Relaxed structures: PtNO2F6

In PtNO2F6 at 1.5 GPa, every Pt atom was replaced by Ni or Pd. Each began in the structure of PtNO2F6, and the atoms and the lattice relaxed at 1.5 GPa within its symmetry.

PtNO2F6 (Cmmm), at 1.5 GPa, spin-polarized, relaxed in r2SCAN+D3(BJ) (our DFT code):
{"group": "Cmmm", "cell": {"a": 6.429, "b": 6.816, "c": 5.486}, "sites": [["F", "4g", 0.2073, 0.5, 0], ["F", "8n", 0, 0.1937, 0.2488], ["N", "2c", 0, 0.5, 0.5], ["O", "4h", 0.1733, 0.5, 0.5], ["Pt", "2a", 0, 0, 0]]}

PtNO2F6 (Cmmm), at 1.5 GPa, spin-polarized, relaxed in rVV10 (our DFT code):
{"group": "Cmmm", "cell": {"a": 6.455, "b": 6.922, "c": 5.505}, "sites": [["F", "4g", 0.202, 0.5, 0], ["F", "8n", 0, 0.1935, 0.2527], ["N", "2c", 0, 0.5, 0.5], ["O", "4h", 0.1751, 0.5, 0.5], ["Pt", "2a", 0, 0, 0]]}

PtNO2F6 (Cmmm), at 1.5 GPa, spin-polarized, relaxed in SCAN+rVV10 (VASP):
{"group": "Cmmm", "cell": {"a": 6.309, "b": 6.714, "c": 5.492}, "sites": [["F", "4g", 0.2028, 0.5, 0], ["F", "8n", 0, 0.1952, 0.2514], ["N", "2c", 0, 0.5, 0.5], ["O", "4h", 0.1791, 0.5, 0.5], ["Pt", "2a", 0, 0, 0]]}

NiNO2F6 (Cmmm), at 1.5 GPa, spin-polarized, relaxed in r2SCAN+D3(BJ) (our DFT code) (doubtful: two programs disagree under rVV10):
{"group": "Cmmm", "cell": {"a": 6.204, "b": 6.552, "c": 5.385}, "sites": [["F", "4g", 0.2193, 0.5, 0], ["F", "8n", 0, 0.1875, 0.2329], ["N", "2c", 0, 0.5, 0.5], ["Ni", "2a", 0, 0, 0], ["O", "4h", 0.1797, 0.5, 0.5]]}

NiNO2F6 (Cmmm), at 1.5 GPa, spin-polarized, relaxed in rVV10 (our DFT code) (doubtful: two programs disagree under rVV10):
{"group": "Cmmm", "cell": {"a": 6.221, "b": 6.685, "c": 5.404}, "sites": [["F", "4g", 0.2137, 0.5, 0], ["F", "8n", 0, 0.1875, 0.2366], ["N", "2c", 0, 0.5, 0.5], ["Ni", "2a", 0, 0, 0], ["O", "4h", 0.1818, 0.5, 0.5]]}

NiNO2F6 (Cmmm), at 1.5 GPa, spin-polarized, relaxed in HSE06+D3(BJ) (our DFT code):
{"group": "Cmmm", "cell": {"a": 6.562, "b": 6.605, "c": 5.428}, "sites": [["F", "4g", 0.24, 0.5, 0], ["F", "8n", 0, 0.1841, 0.2312], ["N", "2c", 0, 0.5, 0.5], ["Ni", "2a", 0, 0, 0], ["O", "4h", 0.1683, 0.5, 0.5]]}

PdNO2F6 (Cmmm), at 1.5 GPa, spin-polarized, relaxed in r2SCAN+D3(BJ) (our DFT code):
{"group": "Cmmm", "cell": {"a": 6.367, "b": 6.799, "c": 5.439}, "sites": [["F", "4g", 0.2065, 0.5, 0], ["F", "8n", 0, 0.1926, 0.2471], ["N", "2c", 0, 0.5, 0.5], ["O", "4h", 0.175, 0.5, 0.5], ["Pd", "2a", 0, 0, 0]]}

PdNO2F6 (Cmmm), at 1.5 GPa, spin-polarized, relaxed in rVV10 (our DFT code):
{"group": "Cmmm", "cell": {"a": 6.382, "b": 6.9, "c": 5.477}, "sites": [["F", "4g", 0.2015, 0.5, 0], ["F", "8n", 0, 0.1931, 0.2504], ["N", "2c", 0, 0.5, 0.5], ["O", "4h", 0.1771, 0.5, 0.5], ["Pd", "2a", 0, 0, 0]]}

PdNO2F6 (Cmmm), at 1.5 GPa, spin-polarized, relaxed in SCAN+rVV10 (VASP):
{"group": "Cmmm", "cell": {"a": 6.251, "b": 6.712, "c": 5.403}, "sites": [["F", "4g", 0.2013, 0.5, 0], ["F", "8n", 0, 0.195, 0.2488], ["N", "2c", 0, 0.5, 0.5], ["O", "4h", 0.1807, 0.5, 0.5], ["Pd", "2a", 0, 0, 0]]}

PdNO2F6 (Cmmm), at 1.5 GPa, spin-polarized, relaxed in HSE06+D3(BJ) (our DFT code):
{"group": "Cmmm", "cell": {"a": 6.594, "b": 6.795, "c": 5.537}, "sites": [["F", "4g", 0.2225, 0.5, 0], ["F", "8n", 0, 0.1912, 0.2418], ["N", "2c", 0, 0.5, 0.5], ["O", "4h", 0.1675, 0.5, 0.5], ["Pd", "2a", 0, 0, 0]]}
